Relaxed surfaces of Ag2GaIO6 (R3)

Miller indices refer to the conventional cell with roughly a = 5.2 Å, c = 16.5 Å. A slab's termination, or an adsorbate's site, needn't be the most stable one. Unless it was free, the lattice is the bulk crystal's, which may come from another functional.

A (0001) slab (6 Ag, 3 Ga, 3 I and 18 O atoms), relaxed in r2SCAN+rVV10 with the first 12 atoms held:
30
Lattice="5.156 0 0 -2.578 4.4653 0 0 0 30.3057" pbc="T T F"
Ag 0 0 11.979
Ag 0 2.977 12.763
O 1.535 0.157 14.116
O 4.252 1.251 14.116
O 1.947 3.057 14.116
Ga 2.578 1.488 15.11
I 0 0 15.24
O 3.595 0.218 16.286
O 0.969 1.243 16.286
O 3.169 3.005 16.286
Ag 0 2.977 17.542
Ag 2.578 1.488 18.327
Ag 0 0 7.589
O 2.026 0.056 8.513
O 4.095 1.726 8.513
O 1.614 2.683 8.513
I 2.578 1.488 9.624
Ga 0 2.977 9.571
O 3.197 0.043 10.694
O 1.017 1.675 10.694
O 3.52 2.747 10.694
O -0.644 1.565 19.694
O 1.545 3.125 19.694
O -0.901 4.24 19.694
Ga 0 0 20.726
I 0 2.977 20.8
O 0.535 1.524 21.871
O -1.526 3.24 21.871
O 0.991 4.166 21.871
Ag 2.578 1.488 22.764
